Relaxed structures from a DFT study of atomic H adsorbed on hydroxylated monoclinic HfO2(-111), with 2.3 terminal OH, 2.3 bridging OH and 2.3 H2O per nm²

They can include metastable forms and reference structures, such as a clean host or a free molecule. Learned potentials proposed many of the starting structures, and made any amorphous part.

A slab (H25Hf36O84, net moment 1 μB), relaxed in r2SCAN+rVV10 with the first 54 atoms held:
145
Lattice="11.8704 0 0 -4.9449 11.0328 0 0 0 28" pbc="T T F"
H 5.781 0.335 5.001
H 0.175 4.016 5.002
H 6.436 7.677 5
H 2.74 1.61 5.149
H 3.403 8.965 5.148
O 3.085 2.509 5.249
H 2.27 3.106 5.204
H 9.008 5.277 5.155
O -2.521 6.178 5.25
H 8.532 6.772 5.204
O 3.746 9.864 5.249
H 2.93 10.46 5.204
O 6.57 0.337 5.549
O 0.965 4.016 5.55
O 7.226 7.679 5.548
H 7.351 2.435 5.778
H 1.745 6.111 5.779
H -3.86 9.795 5.774
O 7.866 3.129 6.224
O 2.26 6.805 6.224
O -3.345 10.486 6.223
O 10.631 0.476 6.784
O 5.026 4.154 6.785
O -0.58 7.831 6.784
O 4.208 0.469 6.934
O -1.397 4.146 6.936
O 4.867 7.824 6.936
Hf 9.511 2.274 7.338
Hf 3.906 5.952 7.338
Hf -1.699 9.63 7.337
Hf 3.778 2.548 7.42
Hf -1.828 6.225 7.42
Hf 4.438 9.903 7.42
O 8.237 0.675 7.487
O 2.632 4.353 7.487
O -2.974 8.031 7.483
Hf 6.253 0.118 7.598
O 1.75 1.951 7.561
Hf 0.649 3.796 7.598
O 8.016 5.628 7.565
Hf 6.913 7.473 7.598
O 2.41 9.307 7.561
Hf 0.501 0.396 7.899
Hf 6.766 4.074 7.9
Hf 1.161 7.751 7.899
O 5.815 2.093 8.199
O 0.21 5.771 8.199
O 6.476 9.449 8.198
O -0.583 2.231 8.48
O 5.682 5.909 8.48
O 0.077 9.586 8.479
O 8.479 3.11 8.806
O 2.873 6.789 8.806
O -2.731 10.466 8.805
O 3.738 2.848 9.459
O -1.865 6.536 9.457
O 4.399 10.193 9.456
O 6.622 0.154 9.835
O 1.017 3.843 9.84
O 7.271 7.517 9.845
O 0.208 0.297 10.02
O 6.468 3.973 10.024
O 0.867 7.645 10.023
Hf 5.468 1.987 10.346
Hf -0.149 5.676 10.357
Hf 6.125 9.348 10.359
O 4.208 0.41 10.593
Hf -0.266 2.296 10.614
O -1.403 4.093 10.583
O 4.867 7.766 10.639
Hf 0.397 9.64 10.614
Hf 5.996 5.973 10.657
O 9.649 1.687 10.819
Hf 8.505 3.496 10.803
O 4.033 5.354 10.814
Hf 2.909 7.152 10.822
O -1.561 9.038 10.817
Hf -2.699 10.841 10.806
Hf 8.398 0.103 11.027
Hf 2.785 3.779 11.039
Hf -2.825 7.459 11.039
O 1.775 1.811 11.397
O 8.038 5.495 11.391
O 2.442 9.144 11.404
O 7.231 1.945 11.56
O 1.618 5.618 11.583
O -3.978 9.298 11.567
O 4.515 2.903 11.931
O -1.109 6.584 11.94
O 5.181 10.284 11.93
O -0.229 2.696 12.622
O 0.419 9.997 12.62
O 5.98 6.253 12.679
O 8.835 3.545 12.925
O -2.362 10.899 12.932
O 3.237 7.183 13.016
O 8.042 0.021 13.15
O 2.47 3.701 13.202
O -3.182 7.374 13.192
Hf 1.487 1.717 13.511
Hf 7.716 5.376 13.521
Hf 2.142 9.058 13.521
O 0.236 0.182 13.773
Hf 7.612 1.959 13.784
Hf 1.931 5.663 13.812
O 0.865 7.507 13.807
Hf -3.596 9.353 13.807
O 5.623 1.368 13.874
Hf 4.51 3.111 13.948
O 6.516 3.771 13.901
O 0.002 5.104 13.932
Hf -1.163 6.915 13.97
O 6.302 8.837 13.979
Hf 5.139 10.642 13.954
Hf -1.287 3.518 14.088
Hf -0.61 10.82 14.095
Hf 5.015 7.327 14.175
O 9.636 1.656 14.471
O -1.561 8.969 14.468
O 3.231 1.592 14.633
O 4.059 5.182 14.56
O 9.483 5.3 14.624
O 3.888 9.088 14.587
O 0.373 2.638 15.193
O 6.71 6.317 15.155
O 1.054 9.995 15.19
H 4.182 5.432 15.505
H 1.575 10.707 15.611
H 0.888 3.285 15.698
O 7.268 1.561 15.817
H 7.187 6.858 15.795
O 1.675 5.55 15.872
O -3.847 9.373 15.861
O -0.484 6.962 16.137
O 5.838 10.75 16.121
H 11.096 0.631 16.197
H 5.966 2.454 16.188
O 5.185 3.098 16.173
H 0.351 6.382 16.172
H 6.676 10.188 16.19
H -0.16 7.866 16.252
H 8.047 1.549 16.38
H 5.605 3.949 16.36
H -3.064 9.357 16.416
H 2.382 5.814 16.473

A slab (H25Hf36O84, net moment 1 μB), relaxed in r2SCAN+rVV10 with the first 54 atoms held:
145
Lattice="11.8704 0 0 -4.9449 11.0328 0 0 0 28" pbc="T T F"
H 5.781 0.335 5.001
H 0.175 4.016 5.002
H 6.436 7.677 5
H 2.74 1.61 5.149
H 3.403 8.965 5.148
O 3.085 2.509 5.249
H 2.27 3.106 5.204
H 9.008 5.277 5.155
O -2.521 6.178 5.25
H 8.532 6.772 5.204
O 3.746 9.864 5.249
H 2.93 10.46 5.204
O 6.57 0.337 5.549
O 0.965 4.016 5.55
O 7.226 7.679 5.548
H 7.351 2.435 5.778
H 1.745 6.111 5.779
H -3.86 9.795 5.774
O 7.866 3.129 6.224
O 2.26 6.805 6.224
O -3.345 10.486 6.223
O 10.631 0.476 6.784
O 5.026 4.154 6.785
O -0.58 7.831 6.784
O 4.208 0.469 6.934
O -1.397 4.146 6.936
O 4.867 7.824 6.936
Hf 9.511 2.274 7.338
Hf 3.906 5.952 7.338
Hf -1.699 9.63 7.337
Hf 3.778 2.548 7.42
Hf -1.828 6.225 7.42
Hf 4.438 9.903 7.42
O 8.237 0.675 7.487
O 2.632 4.353 7.487
O -2.974 8.031 7.483
Hf 6.253 0.118 7.598
O 1.75 1.951 7.561
Hf 0.649 3.796 7.598
O 8.016 5.628 7.565
Hf 6.913 7.473 7.598
O 2.41 9.307 7.561
Hf 0.501 0.396 7.899
Hf 6.766 4.074 7.9
Hf 1.161 7.751 7.899
O 5.815 2.093 8.199
O 0.21 5.771 8.199
O 6.476 9.449 8.198
O -0.583 2.231 8.48
O 5.682 5.909 8.48
O 0.077 9.586 8.479
O 8.479 3.11 8.806
O 2.873 6.789 8.806
O -2.731 10.466 8.805
O 3.746 2.852 9.459
O -1.875 6.507 9.459
O 4.397 10.204 9.457
O 6.622 0.172 9.848
O 1.01 3.837 9.841
O 7.273 7.514 9.832
O 0.204 0.288 10.025
O 6.468 3.968 10.017
O 0.861 7.642 10.019
Hf 5.463 2 10.364
Hf -0.142 5.667 10.358
Hf 6.12 9.347 10.355
O 4.209 0.412 10.596
Hf -0.26 2.286 10.645
O -1.391 4.088 10.638
Hf 5.988 5.968 10.604
O 4.86 7.766 10.609
Hf 0.396 9.648 10.614
O 9.645 1.691 10.821
Hf 8.52 3.491 10.814
O 4.032 5.357 10.808
Hf 2.896 7.156 10.81
O -1.562 9.031 10.803
Hf -2.697 10.837 10.806
Hf 8.394 0.106 11.04
Hf 2.782 3.771 11.041
Hf -2.819 7.453 11.03
O 1.798 1.802 11.375
O 8.008 5.486 11.391
O 2.431 9.153 11.384
O 7.251 1.968 11.586
O 1.613 5.608 11.581
O -3.976 9.28 11.567
O 4.508 2.92 11.944
O -1.089 6.607 11.937
O 5.167 10.274 11.928
O 5.982 6.296 12.633
O 0.407 9.998 12.622
O -0.233 2.56 12.661
O 3.206 7.209 12.946
O -2.367 10.881 12.931
O 8.857 3.649 13.02
O 2.418 3.673 13.192
O -3.16 7.33 13.177
O 3.057 11.012 13.17
Hf 1.484 1.666 13.514
Hf 7.657 5.4 13.502
Hf 2.145 9.069 13.509
Hf 7.615 1.974 13.809
O 6.48 3.823 13.843
Hf 1.968 5.63 13.81
O 0.881 7.509 13.813
Hf -3.627 9.306 13.795
O 0.249 0.09 13.864
O 5.626 1.413 13.906
O 6.263 8.729 13.872
Hf 4.46 3.219 13.979
O -0.065 5.111 13.975
Hf -1.093 6.989 13.952
Hf 5.129 10.564 13.956
Hf 4.957 7.182 14.109
Hf -0.601 10.872 14.093
Hf -1.259 3.462 14.172
O 9.646 1.542 14.344
O 4.012 5.287 14.477
O -1.573 8.987 14.48
O 3.238 1.612 14.629
O 3.873 8.97 14.635
O 9.388 5.462 14.823
O 0.463 2.564 15.168
O 6.617 6.344 15.202
O 1.043 9.998 15.19
H 7.131 7.069 15.608
H 1.567 10.676 15.649
O 7.298 1.732 15.844
H 0.919 3.163 15.771
H 9.435 5.19 15.764
O -3.961 8.987 15.833
O 1.682 5.564 15.86
O 5.165 3.22 16.146
O -0.465 6.97 16.146
O 5.794 10.579 16.143
H 5.989 2.629 16.176
H 0.373 6.396 16.198
H 6.6 9.983 16.196
H 11.07 0.445 16.287
H 5.499 4.116 16.292
H -0.161 7.876 16.303
H 8.086 1.875 16.382
H 2.47 5.566 16.411
H -3.174 8.988 16.385

A slab (H25Hf36O84, net moment 1 μB), relaxed in r2SCAN+rVV10 with the first 54 atoms held:
145
Lattice="11.8704 0 0 -4.9449 11.0328 0 0 0 28" pbc="T T F"
H 5.781 0.335 5.001
H 0.175 4.016 5.002
H 6.436 7.677 5
H 2.74 1.61 5.149
H 3.403 8.965 5.148
O 3.085 2.509 5.249
H 2.27 3.106 5.204
H 9.008 5.277 5.155
O -2.521 6.178 5.25
H 8.532 6.772 5.204
O 3.746 9.864 5.249
H 2.93 10.46 5.204
O 6.57 0.337 5.549
O 0.965 4.016 5.55
O 7.226 7.679 5.548
H 7.351 2.435 5.778
H 1.745 6.111 5.779
H -3.86 9.795 5.774
O 7.866 3.129 6.224
O 2.26 6.805 6.224
O -3.345 10.486 6.223
O 10.631 0.476 6.784
O 5.026 4.154 6.785
O -0.58 7.831 6.784
O 4.208 0.469 6.934
O -1.397 4.146 6.936
O 4.867 7.824 6.936
Hf 9.511 2.274 7.338
Hf 3.906 5.952 7.338
Hf -1.699 9.63 7.337
Hf 3.778 2.548 7.42
Hf -1.828 6.225 7.42
Hf 4.438 9.903 7.42
O 8.237 0.675 7.487
O 2.632 4.353 7.487
O -2.974 8.031 7.483
Hf 6.253 0.118 7.598
O 1.75 1.951 7.561
Hf 0.649 3.796 7.598
O 8.016 5.628 7.565
Hf 6.913 7.473 7.598
O 2.41 9.307 7.561
Hf 0.501 0.396 7.899
Hf 6.766 4.074 7.9
Hf 1.161 7.751 7.899
O 5.815 2.093 8.199
O 0.21 5.771 8.199
O 6.476 9.449 8.198
O -0.583 2.231 8.48
O 5.682 5.909 8.48
O 0.077 9.586 8.479
O 8.479 3.11 8.806
O 2.873 6.789 8.806
O -2.731 10.466 8.805
O 3.751 2.885 9.453
O -1.859 6.547 9.455
O 4.399 10.219 9.453
O 6.619 0.169 9.835
O 1.019 3.845 9.84
O 7.282 7.517 9.831
O 0.2 0.293 10.021
O 6.461 3.974 10.013
O 0.864 7.652 10.024
Hf 6.119 9.365 10.346
Hf 5.455 1.987 10.354
Hf -0.137 5.676 10.356
O 4.187 0.406 10.532
Hf -0.271 2.304 10.621
O -1.407 4.095 10.551
Hf 6 5.963 10.585
O 4.873 7.763 10.573
Hf 0.393 9.656 10.616
O 9.651 1.694 10.84
Hf 8.508 3.508 10.807
Hf 2.918 7.18 10.832
Hf -2.707 10.84 10.811
O 4.079 5.362 10.905
O -1.554 9.037 10.859
Hf 8.39 0.114 11.039
Hf 2.785 3.772 11.046
Hf -2.811 7.453 11.04
O 1.763 1.81 11.375
O 8.001 5.504 11.394
O 2.427 9.177 11.377
O 7.236 1.956 11.558
O 1.647 5.627 11.555
O -3.991 9.281 11.573
O 4.459 2.813 11.941
O -1.131 6.529 11.944
O 5.151 10.245 11.934
O -0.217 2.738 12.626
O 0.455 10.154 12.613
O 6.103 6.568 12.672
H 6.439 7.491 12.715
O 8.892 3.591 12.923
O -2.354 10.929 12.931
O 3.243 7.306 12.992
O 8.033 0.043 13.181
O 2.409 3.685 13.188
O -3.173 7.38 13.202
Hf 1.497 1.718 13.501
O 6.452 3.877 13.536
Hf 2.135 9.096 13.5
Hf 7.797 5.386 13.56
O 0.846 7.543 13.63
O 0.22 0.161 13.72
Hf 7.621 2.046 13.765
Hf 2.011 5.692 13.771
Hf -3.595 9.372 13.83
Hf 4.489 3.277 13.955
Hf -1.11 6.942 13.974
O 6.278 8.769 14.016
Hf 5.133 10.618 13.963
O 5.699 1.452 14.137
Hf -1.253 3.53 14.12
O 0.058 5.114 14.053
Hf -0.597 10.91 14.108
O 4.061 5.293 14.293
O 9.658 1.62 14.414
Hf 4.858 7.284 14.417
O -1.552 9.012 14.423
O 3.232 1.647 14.619
O -2.348 5.328 14.647
O 3.828 9.096 14.695
O 0.358 2.562 15.215
O 6.686 6.224 15.158
O 0.974 9.892 15.214
O 7.621 2.785 15.708
H 0.897 3.141 15.768
O 1.907 5.989 15.801
H 1.527 10.395 15.821
H 7.12 6.58 15.937
O -3.79 9.535 15.865
H 11.088 0.683 16.145
H 6.17 3.228 16.096
O 5.201 3.533 16.068
H 0.549 6.671 16.134
O -0.351 7.153 16.087
H -0.114 8.093 16.117
O 5.848 10.793 16.113
H 5.231 4.495 16.198
H 6.702 10.259 16.202
H 8.257 2.439 16.338
H 2.719 6.15 16.306
H -3.026 9.431 16.435

A slab (H25Hf36O84, net moment 1 μB), relaxed in r2SCAN+rVV10 with the first 54 atoms held:
145
Lattice="11.8704 0 0 -4.9449 11.0328 0 0 0 28" pbc="T T F"
H 5.781 0.335 5.001
H 0.175 4.016 5.002
H 6.436 7.677 5
H 2.74 1.61 5.149
H 3.403 8.965 5.148
O 3.085 2.509 5.249
H 2.27 3.106 5.204
H 9.008 5.277 5.155
O -2.521 6.178 5.25
H 8.532 6.772 5.204
O 3.746 9.864 5.249
H 2.93 10.46 5.204
O 6.57 0.337 5.549
O 0.965 4.016 5.55
O 7.226 7.679 5.548
H 7.351 2.435 5.778
H 1.745 6.111 5.779
H -3.86 9.795 5.774
O 7.866 3.129 6.224
O 2.26 6.805 6.224
O -3.345 10.486 6.223
O 10.631 0.476 6.784
O 5.026 4.154 6.785
O -0.58 7.831 6.784
O 4.208 0.469 6.934
O -1.397 4.146 6.936
O 4.867 7.824 6.936
Hf 9.511 2.274 7.338
Hf 3.906 5.952 7.338
Hf -1.699 9.63 7.337
Hf 3.778 2.548 7.42
Hf -1.828 6.225 7.42
Hf 4.438 9.903 7.42
O 8.237 0.675 7.487
O 2.632 4.353 7.487
O -2.974 8.031 7.483
Hf 6.253 0.118 7.598
O 1.75 1.951 7.561
Hf 0.649 3.796 7.598
O 8.016 5.628 7.565
Hf 6.913 7.473 7.598
O 2.41 9.307 7.561
Hf 0.501 0.396 7.899
Hf 6.766 4.074 7.9
Hf 1.161 7.751 7.899
O 5.815 2.093 8.199
O 0.21 5.771 8.199
O 6.476 9.449 8.198
O -0.583 2.231 8.48
O 5.682 5.909 8.48
O 0.077 9.586 8.479
O 8.479 3.11 8.806
O 2.873 6.789 8.806
O -2.731 10.466 8.805
O 3.739 2.849 9.459
O -1.865 6.528 9.46
O 4.398 10.2 9.46
O 6.618 0.161 9.837
O 1.015 3.841 9.84
O 7.279 7.517 9.84
O 0.205 0.291 10.022
O 6.47 3.97 10.023
O 0.865 7.647 10.021
Hf 5.461 1.994 10.36
Hf -0.143 5.673 10.361
Hf 6.122 9.349 10.361
O 4.204 0.413 10.603
Hf -0.264 2.293 10.617
O -1.399 4.091 10.602
Hf 6.002 5.97 10.626
O 4.867 7.769 10.611
Hf 0.393 9.648 10.614
O 9.648 1.682 10.814
Hf 8.51 3.485 10.809
O 4.042 5.362 10.819
Hf 2.907 7.163 10.812
O -1.565 9.038 10.815
Hf -2.702 10.838 10.81
Hf 8.393 0.102 11.038
Hf 2.788 3.779 11.04
Hf -2.818 7.455 11.041
O 1.772 1.804 11.394
O 8.042 5.482 11.393
O 2.426 9.161 11.395
O 7.233 1.936 11.571
O 1.631 5.62 11.575
O -3.98 9.291 11.575
O 4.511 2.922 11.94
O -1.093 6.598 11.943
O 5.174 10.281 11.942
O -0.245 2.649 12.629
O 6.025 6.311 12.639
O 0.409 10.001 12.629
O 8.839 3.54 12.94
O -2.379 10.897 12.943
O 3.235 7.239 12.959
O 2.426 3.673 13.188
O -3.173 7.354 13.191
O 3.094 11.032 13.186
Hf 1.484 1.703 13.521
Hf 7.749 5.373 13.523
Hf 2.121 9.062 13.516
Hf 7.595 1.966 13.803
Hf 1.998 5.647 13.803
O 0.892 7.499 13.849
Hf -3.617 9.319 13.806
O 0.235 0.143 13.853
O 5.61 1.408 13.906
O 6.506 3.809 13.857
O 0.012 5.092 13.919
O 6.258 8.772 13.924
Hf 4.472 3.224 13.972
Hf -1.135 6.903 13.978
Hf 5.141 10.602 13.973
Hf -1.267 3.506 14.097
Hf 4.996 7.175 14.123
Hf -0.618 10.86 14.1
O 9.643 1.624 14.479
O 4.039 5.279 14.452
O -1.574 8.977 14.478
O 3.221 1.624 14.636
O 9.493 5.301 14.634
O 3.861 9.021 14.658
O 0.385 2.647 15.199
O 6.675 6.305 15.188
O 1.037 10.008 15.198
H 0.905 3.335 15.648
H 1.556 10.708 15.633
H 7.174 6.992 15.662
O 7.272 1.706 15.848
O 1.688 5.439 15.851
O -3.934 9.097 15.854
H 4.23 7.903 16.081
H 5.966 2.643 16.2
O 5.158 3.245 16.154
H 0.378 6.347 16.196
O -0.441 6.938 16.154
H 6.627 10.007 16.201
O 5.818 10.611 16.156
H 11.114 0.473 16.271
H 5.508 4.141 16.265
H -0.102 7.839 16.259
H 8.062 1.702 16.395
H 2.481 5.463 16.395
H -3.144 9.098 16.4
